Relaxed structures: amorphous Hf75Al25 oxynitride with 25% N

A learned potential made each cell by melting and quenching, and DFT then relaxed it at 0 K.

A cell of the glass, with its volume free (Al9Hf27N15O45), relaxed in r2SCAN+rVV10:
96
Lattice="10.6096 0 0 0 10.6096 0 0 0 10.6096" pbc="T T T"
O 9.337 2.258 0.089
N 1.899 4.911 0.108
Al 6.577 7.84 0.101
O 5.574 9.424 0.223
O 4.735 3.723 0.443
Hf 1.32 6.939 0.383
Al 7.906 3.633 0.507
O 8.031 0.079 0.762
N 2.592 8.642 0.811
O 0.8 0.686 1.003
O 7.147 5.15 1.077
O 10.375 7.888 1.431
N 10.077 4.832 1.536
O 4.506 6.276 1.602
Hf 8.716 6.61 1.574
Hf 4.135 2.466 1.873
N 7.044 7.885 1.892
Hf 0.945 9.473 1.878
Hf 9.332 1.19 1.957
Al 1.265 4.778 2.148
Hf 6.435 9.841 2.131
O 5.618 1.193 2.202
O 7.991 2.825 2.194
O 2.316 3.316 2.336
O 1.909 6.417 2.34
Hf 6.101 5.546 2.814
Hf 3.492 7.572 2.936
O 10.035 10.152 2.99
O 5.399 3.569 3.175
O 7.792 0.442 3.333
O 10.315 2.202 3.44
Al 6.742 2.065 3.465
N 8.086 5.921 3.51
N 2.097 9.311 3.473
N 4.836 9.335 3.54
Hf 9.274 4.149 3.655
O 3.275 1.51 3.866
O 0.718 4.508 3.921
Al 3.449 10.391 4.081
Hf 1.529 2.699 4.164
N 5.029 6.684 4.181
O 7.697 3.138 4.647
O 10.056 7.953 4.699
Hf 9.016 9.875 4.696
O 2.563 7.023 4.791
O 5.887 1.212 4.978
Hf 1.337 8.56 5.234
Hf 5.44 8.447 5.341
N 7.399 8.73 5.266
O 2.958 3.722 5.367
Hf 8.49 6.808 5.442
O 9.256 4.919 5.628
Hf 3.851 5.68 5.64
Hf 4.712 2.607 5.784
O 2.992 9.99 5.791
O 8.664 0.843 5.88
O 5.482 4.418 5.896
O 0.797 2.261 6.103
O 0.043 9.987 6.224
Hf 7.632 3.855 6.559
Hf 6.887 0.546 6.797
O 4.781 7.046 6.831
O 1.478 7.821 7.14
O 5.272 9.938 7.068
O 9.139 7.754 7.241
Al 3.645 0.082 7.261
Hf 1.9 3.398 7.35
O 2.632 5.307 7.294
N 7.386 5.814 7.309
Hf 10.064 1.285 7.389
N 6.199 2.332 7.397
N 3.549 1.962 7.503
O 9.004 2.889 7.631
Al 5.731 6.163 8.063
Hf 10.582 8.778 8.065
O 0.33 4.933 8.22
Al 1.53 6.356 8.204
O 8.206 0.355 8.404
O 4.894 4.609 8.682
Hf 8.965 6.202 8.673
O 2.958 10.039 8.746
O 0.216 10.587 8.89
N 1.042 2.435 8.953
Hf 5.037 2.666 9.179
N 0.154 7.219 9.331
O 2.79 6.955 9.399
N 5.339 7.062 9.632
O 8.757 4.557 9.782
Hf 1.842 0.866 9.882
Hf 3.924 8.657 9.89
Al 8.062 1.132 9.969
O 6.842 2.423 10.133
Hf 0.102 3.941 10.072
O 8.153 7.277 10.134
Hf 4.023 5.477 10.415
O 3.664 1.537 10.561

A cell of the glass, with its volume free (Al9Hf27N15O45), relaxed in r2SCAN+rVV10:
96
Lattice="10.4761 0 0 0 10.4761 0 0 0 10.4761" pbc="T T T"
O 8.651 2.524 0.026
O 6.088 4.14 0.191
O 0.933 3.389 0.347
Al 0.627 5.212 0.482
O 3.413 3.055 0.584
Hf 5.948 9.646 0.66
Al 9.354 9.618 0.69
Hf 2.941 7.853 0.786
Hf 8.173 4.535 1.02
N 6.419 1.091 1.232
Hf 5.623 6.102 1.217
O 1.526 6.477 1.417
O 9.418 8.006 1.435
Hf 5.136 2.79 1.602
Al 1.976 2.846 1.677
O 1.691 9.081 1.726
O 4.256 9.554 1.795
O 1.619 1.166 1.897
O 9.925 5.022 1.893
O 6.592 8.32 2.052
O 9.261 0.097 2.163
O 7.184 3.283 2.385
N 4.124 7.024 2.366
N 4.851 4.584 2.536
N 7.265 5.851 2.528
Al 8.08 7.484 2.511
Hf 0.533 7.776 2.887
Hf 7.887 1.484 3.029
O 9.709 2.481 3.023
Hf 2.836 10.436 2.98
O 4.309 1.678 3.149
N 1.985 3.786 3.263
Hf 0.19 0.66 3.613
Hf 3.199 5.571 3.558
Hf 0.021 4.213 3.734
Hf 5.024 8.319 3.716
O 6.711 0.065 3.952
Hf 6.365 4.561 3.99
O 9.06 7.925 3.954
N 1.308 9.275 4.147
N 0.835 6.198 4.25
O 1.926 1.254 4.546
O 4.003 9.825 4.579
O 8.731 4.94 4.694
Hf 5.388 1.379 4.896
N 6.932 2.739 4.939
N 9.203 0.665 4.963
N 4.111 4.333 5.033
N 3.798 7.123 5.038
O 6.558 8.18 5.025
Hf 2.525 3.03 5.343
Hf 9.674 6.657 5.482
O 0.324 3.059 5.55
Hf 7.804 9.793 5.683
O 6.416 5.527 5.857
Hf 2.526 8.658 5.878
O 3.994 1.814 6.328
O 6.27 0.309 6.476
Hf 8.266 3.902 6.458
Al 6.653 7.186 6.45
Hf 4.215 5.625 6.644
O 0.632 7.722 6.595
Hf 10.284 1.325 6.721
N 8.317 7.769 7.03
O 2.27 4.379 7.093
N 9.73 5.31 7.12
O 3.868 9.465 7.2
N 1.086 10.239 7.317
O 8.846 10.418 7.382
O 2.903 7.014 7.507
O 5.417 7.13 7.648
O 9.059 2.591 7.782
Hf 1.151 6.037 7.837
Hf 4.854 0.638 7.887
Hf 10.053 8.947 7.992
O 7.283 4.583 8.115
O 4.448 4.186 8.365
O 0.924 2.303 8.556
Al 4.242 8.201 8.596
Hf 8.528 6.224 8.664
O 6.278 1.948 8.911
O 3.356 1.444 9.016
Al 6.014 3.72 8.959
Hf 2.636 3.408 9.115
O 10.278 7.187 9.074
Hf 1.827 0.068 9.202
O 5.363 9.668 9.225
Al 9.972 3.025 9.412
N 2.68 8.818 9.503
O 1.848 5.312 9.578
O 9.631 4.783 9.833
O 10.452 9.947 9.837
Al 7.436 1.313 10.153
O 4.744 7.329 10.245
O 7.881 10.012 10.246
O 7.516 6.221 10.422

A cell of the glass, with its volume free (Al9Hf27N15O45), relaxed in r2SCAN+rVV10:
96
Lattice="10.4366 0 0 0 10.4366 0 0 0 10.4366" pbc="T T T"
Hf 8.25 8.428 0.042
O 1.912 6.081 0.055
Hf 8.503 3.026 0.224
Al 6.122 5.827 0.227
O 9.962 7.105 0.297
N 0.829 1.993 0.472
Hf 3.011 1.833 0.551
O 6.898 4.212 0.573
N 6.505 9.614 0.772
O 4.58 3.046 0.863
O 1.229 9.03 0.946
O 9.084 10.066 1.073
N 7.218 7.044 1.174
O 3.346 0.153 1.606
Hf 1.009 6.994 1.706
O 4.959 5.694 1.813
Hf 5.453 8.142 1.751
Hf 7.28 0.665 2.065
O 3.2 7.732 2.124
N 8.637 2.576 2.242
Al 2.342 9.324 2.317
Al 8.258 6.262 2.415
Hf 0.352 2.275 2.481
N 2.528 2.467 2.606
Hf 5.796 3.888 2.558
O 5.702 1.78 2.722
O 9.976 5.842 2.652
O 5.126 9.65 3.181
O 0.823 8.36 3.31
O 1.846 5.669 3.424
Hf 3.918 1.047 3.545
N 7.32 5.094 3.457
Hf 3.803 6.265 3.537
O 8.423 7.666 3.487
O 0.16 0.663 3.552
N 7.832 0.085 3.946
O 5.558 7.366 3.876
N 4.405 4.345 3.998
O 2.731 9.806 4.028
Hf 9.409 9.288 4.162
N 0.28 3.565 4.258
Hf 2.409 3.618 4.312
Hf 8.46 3.575 4.368
Al 0.139 5.569 4.379
Al 1.671 8.548 4.936
N 6.623 2.951 5.035
Hf 7.215 6.896 5.02
Hf 4.582 9.003 5.089
O 5.04 0.594 5.329
N 2.707 1.888 5.316
N 3.174 7.456 5.254
Hf 6.988 1.019 5.543
Hf 0.493 1.352 5.561
O 8.94 5.297 5.554
O 0.624 6.858 5.604
N 0.386 9.686 5.778
Hf 5.21 4.112 5.934
O 8.547 8.267 5.876
N 8.993 1.997 6.069
O 3.066 4.607 6.132
O 5.998 8.278 6.28
N 6.374 5.707 6.598
Hf 2.246 6.251 6.824
O 3.214 9.998 6.763
Hf 10.038 8.381 7.24
Hf 3.208 1.533 7.351
O 1.166 1.976 7.387
O 4.842 2.842 7.443
O 7.054 0.755 7.65
Hf 8.1 5.207 7.629
Al 8.39 1.902 7.797
O 1.536 7.994 7.957
O 9.526 6.583 8.13
O 3.705 6.69 8.135
Hf 5.697 7.354 8.092
O 1.157 5.037 8.182
Al 2.846 9.193 8.282
O 7.57 3.415 8.421
O 4.592 9.095 8.669
O 7.154 8.648 8.795
O 9.663 9.388 8.923
Hf 0.855 3.127 8.991
O 9.523 1.794 9.133
O 7.075 6.124 9.08
O 2.097 0.104 9.189
O 2.791 2.928 9.185
Hf 6.061 10.338 9.31
O 4.521 1.213 9.379
Hf 5.484 3.059 9.488
Al 0.219 5.999 9.45
O 4.829 4.936 9.577
Al 3.572 6.134 9.845
O 9.826 4.427 9.909
Hf 0.314 0.011 10.237
O 6.993 1.658 10.341
O 4.893 7.267 10.329

A cell of the glass, with its volume free (Al9Hf27N15O45), relaxed in r2SCAN+rVV10:
96
Lattice="10.4586 0 0 0 10.4586 0 0 0 10.4586" pbc="T T T"
Hf 3.342 8.429 0.163
Hf 8.262 9.088 0.32
Al 5.88 0.831 0.538
Hf 9.53 6.128 0.505
N 6.323 2.672 0.594
O 3.9 3.783 0.628
Hf 6.263 6.558 0.633
O 1.605 1.585 1.028
O 4.265 0.385 1.059
N 3.315 6.603 1.165
O 5.206 8.296 1.15
O 9.91 9.78 1.314
O 1.987 9.416 1.364
O 1.366 4.274 1.535
N 8.014 7.405 1.478
O 9.09 2.243 1.624
N 7.105 10.318 1.577
O 0.476 7.081 1.67
Hf 5.199 3.538 2.287
O 6.108 5.46 2.307
O 9.046 4.947 2.351
Hf 2.759 0.787 2.471
Hf 1.988 5.975 2.478
Hf 10.359 3.409 2.776
Hf 0.231 8.791 2.925
Hf 5.887 9.128 2.969
Hf 8.021 1.068 3.094
N 3.908 2.279 3.27
O 6.482 2.45 3.422
O 3.635 4.946 3.538
Hf 7.845 6.071 3.51
N 1.28 2.108 3.608
O 4.14 10.066 3.73
O 9.556 7.351 3.91
O 1.662 9.946 3.926
O 0.947 4.837 4.075
O 1.742 7.448 4.051
O 7.068 7.914 4.111
N 9.446 10.172 4.117
O 9.118 2.503 4.166
O 4.53 7.688 4.28
N 6.673 0.033 4.37
Al 2.963 8.782 4.435
Al 4.719 5.923 4.495
Hf 2.569 3.394 4.558
Hf 5.125 1.392 4.709
O 6.336 5.254 4.745
Hf 0.447 1.019 5.118
O 8.976 5.068 5.213
Hf 0.025 6.415 5.364
Hf 8.095 9.257 5.39
O 4.427 3.199 5.67
Al 8.798 3.325 5.701
O 2.437 1.452 5.988
O 7.102 2.822 6.135
Al 4.769 7.87 6.175
O 3.281 8.828 6.187
O 2.163 4.291 6.371
N 4.421 6.076 6.397
N 10.147 2.383 6.509
N 9.154 7.84 6.586
Hf 5.893 4.484 6.668
O 4.856 0.66 6.756
O 7.975 0.206 6.947
O 1.06 7.06 7.038
O 6.224 8.423 6.996
O 0.565 10.109 6.965
Hf 3.167 2.824 7.532
O 7.459 5.239 7.545
Hf 2.632 5.941 7.52
Hf 6.453 1.526 7.648
Hf 2.644 10.295 7.617
Hf 9.572 1.123 7.93
Hf 7.988 7.038 8.021
Al 0.052 8.432 8.025
N 5.172 3.109 8.177
Al 5.796 9.199 8.564
O 8.042 2.314 8.685
N 2.285 1.461 8.816
O 4.109 9.319 8.843
N 2.543 4.389 8.927
O 3.178 6.953 9.135
O 1.579 9.112 9.093
O 9.554 9.858 9.192
O 6.358 0.239 9.322
N 9.552 7.307 9.32
O 6.811 8.047 9.475
O 10.278 1.834 9.736
O 5.242 5.418 9.739
Al 5.263 3.63 9.893
O 10.135 4.308 10.131
Hf 1.42 3.16 10.173
Al 3.474 5.458 10.214
Hf 0.788 0.061 10.374
Hf 8.408 3.192 10.427
O 7.73 5.159 10.398

A cell of the glass, with its volume free (Al9Hf27N15O45), relaxed in r2SCAN+rVV10:
96
Lattice="10.4184 0 0 0 10.4184 0 0 0 10.4184" pbc="T T T"
O 8.849 0.416 0.115
O 0.265 3.224 0.149
Al 6.329 4.151 0.089
Hf 6.496 7.179 0.123
N 3.246 1.324 0.163
N 9.76 5.904 0.152
O 8.166 8.288 0.245
Hf 1.091 6.937 0.403
N 8.027 3.157 0.527
Al 4.54 9.984 0.506
Hf 1.534 10.1 0.459
O 5.161 8.333 0.983
Al 3.498 4.639 1.186
N 2.959 6.422 1.162
O 7.149 5.652 1.357
O 5.884 0.759 1.49
N 0.378 8.706 1.514
O 5.126 3.997 1.552
Hf 9.66 2.327 1.66
Hf 8.783 9.352 1.778
O 3.337 9.779 1.93
N 1.026 1.103 2.052
Hf 9.115 5.651 2.157
Hf 3.08 1.473 2.399
O 2.635 3.544 2.357
O 8.66 0.793 2.618
Hf 3.726 7.671 2.632
O 0.613 6.292 2.799
N 10.041 3.942 2.859
O 8.898 7.585 2.994
O 7.063 9.314 3.105
Hf 6.129 4.634 3.2
Al 0.404 8.055 3.192
O 5.528 6.725 3.257
Hf 6.696 0.971 3.424
N 7.246 2.949 3.409
Hf 1.563 4.631 3.735
Al 0.593 0.605 3.812
O 3.124 5.925 3.841
O 2.066 8.314 3.841
O 4.716 1.111 3.942
O 7.904 5.51 4.006
Hf 7.135 7.605 4.218
O 2.278 0.827 4.318
N 10.296 9.404 4.471
Hf 8.838 3.474 4.562
O 4.505 8.438 4.757
N 10.104 1.846 4.85
O 5.045 4.452 4.865
O 2.561 3.334 5.247
Hf 3.782 10.199 5.238
O 7.482 1.118 5.533
O 0.304 4.512 5.47
Al 1.214 8.443 5.51
Hf 4.207 6.398 5.57
O 7.512 8.901 5.767
Hf 9.09 10.266 5.946
Al 4.163 3.459 6.012
N 6.222 6.733 6.011
O 2.168 6.887 6.04
Hf 0.974 2.514 6.353
O 7.857 3.778 6.385
O 2.242 9.581 6.432
Al 7.122 2.241 6.875
O 5.346 2.483 6.919
N 0.061 7.873 6.921
O 4.861 10.336 6.943
O 3.86 4.855 7.073
Hf 0.734 5.872 7.056
O 10.31 0.957 7.2
Hf 5.995 8.471 7.229
Hf 7.316 5.578 7.303
O 2.705 2.038 7.703
N 4.176 7.522 7.72
O 9.24 5.799 7.842
O 0.498 3.697 8.012
O 8.671 9.667 8.005
Hf 2.259 8.399 8.099
O 7.971 1.734 8.373
Hf 4.501 1.332 8.517
N 7.115 7.352 8.514
Hf 9.224 7.871 8.646
Al 9.467 0.658 8.775
Hf 3.695 5.791 8.812
N 1.74 6.417 8.801
O 7.28 4.562 8.992
O 0.686 0.868 9.514
Hf 9.298 4.246 9.477
O 0.609 8.609 9.506
O 5.653 10.361 9.472
Hf 1.869 2.555 9.556
O 5.605 2.652 9.592
O 3.103 9.3 9.717
O 3.028 4.147 9.966
O 5.283 5.613 10.007
Hf 7.053 1.394 10.345

A cell of the glass, with its volume free (Al9Hf27N15O45), relaxed in r2SCAN+rVV10:
96
Lattice="10.4964 0 0 0 10.4964 0 0 0 10.4964" pbc="T T T"
Al 6.305 3.782 0.097
Hf 5.39 7.165 0.238
O 4.314 9.012 0.341
O 7.17 9.792 0.353
O 5.232 5.102 0.587
Hf 9.457 3.065 0.705
Hf 0.47 6.083 0.652
O 9.936 9.871 0.932
O 7.533 3.747 1.293
O 7.054 7.377 1.291
O 2.14 0.134 1.443
O 9.502 7.273 1.397
N 3.658 2.825 1.47
O 3.908 6.885 1.628
O 1.467 7.969 1.741
Hf 8.048 0.416 1.819
Hf 3.8 4.904 2.109
O 1.789 5.256 2.136
Hf 3.263 8.842 2.062
O 9.723 4.651 2.154
O 6.256 1.096 2.299
N 9.288 1.994 2.475
Hf 10.324 8.571 2.704
Hf 2.647 1.635 2.772
Al 7.006 7.858 2.945
O 8.236 9.177 3.027
O 5.369 8.504 3.114
O 1.119 2.806 3.346
Hf 8.144 3.655 3.271
O 6.173 3.926 3.659
Hf 0.536 4.864 3.695
N 3.268 10.29 3.72
O 0.26 10.197 3.907
Hf 5.723 1.884 3.964
O 4.198 5.553 3.983
O 7.345 6.516 4.107
O 10.251 6.951 4.052
O 3.804 2.604 4.286
Hf 10.162 1.637 4.36
N 7.814 1.853 4.596
O 2.603 8.029 4.577
Hf 4.571 9.092 4.82
N 9.555 3.86 4.995
Hf 5.896 5.373 5.22
N 5.583 0.299 5.31
N 1.712 4.805 5.353
Hf 1.811 9.894 5.413
O 1.568 1.442 5.532
Hf 3.05 6.322 5.573
Hf 8.802 7.07 5.598
O 5.053 7.298 5.858
Hf 7.503 0.219 5.97
Hf 2.82 3.089 5.999
O 9.509 0.798 6.19
O 6.749 3.802 6.165
N 7.843 8.712 6.233
Al 8.27 2.854 6.321
Al 0.177 4.523 6.546
N 4.27 4.759 6.665
O 7.313 6.12 6.741
N 3.355 9.682 6.732
O 0.378 8.889 6.751
Al 4.729 0.379 6.953
O 4.188 2.013 7.1
N 9.999 6.172 7.072
O 2.197 6.778 7.374
N 7.18 1.671 7.455
Al 9.944 10.193 7.513
O 9.463 3.431 7.622
O 1.468 3.597 7.586
Hf 6.32 7.854 7.582
Hf 5.632 3.295 7.795
Al 0.664 7.514 7.958
N 5.65 9.837 8.202
O 0.506 0.829 8.306
Al 0.363 2.568 8.48
Hf 3.35 5.542 8.591
Hf 8.575 5.652 8.576
O 8.744 9.826 8.746
N 4.549 7.213 8.794
Hf 3.616 9.179 8.858
O 6.965 4.318 9.023
Hf 7.055 0.581 9.224
O 3.964 3.686 9.154
N 7.323 7.168 9.228
O 1.589 8.947 9.202
O 10.097 7.257 9.42
O 3.094 0.732 9.575
O 5.708 2.153 9.892
O 1.991 5.828 9.945
O 9.756 4.778 10.047
Hf 1.088 0.153 10.227
Al 3.876 2.22 10.227
O 0.611 2.31 10.249
Hf 8.539 8.326 10.417
O 8.343 1.585 10.489
